Relaxed structures from a DFT study of gaseous OsCl; name: osmium monochloride

They can include metastable forms and fragments. An ion may have rearranged or come apart. Learned potentials proposed many of the starting structures.

The neutral form of OsCl (1 Cl and 1 Os atoms, quartet), relaxed in ωB97X-D3(BJ):
2
pbc="F F F"
Os 0.635 0.856 0.178
Cl -0.635 -0.856 -0.178

The cation of OsCl (1 Cl and 1 Os atoms, charge +1, quintet), relaxed in ωB97X-D3(BJ):
2
pbc="F F F"
Os 0.618 0.849 0.171
Cl -0.618 -0.849 -0.171

The anion of OsCl (1 Cl and 1 Os atoms, charge -1, quintet), relaxed in ωB97X-D3(BJ):
2
pbc="F F F"
Os 0.701 0.944 0.177
Cl -0.701 -0.944 -0.177
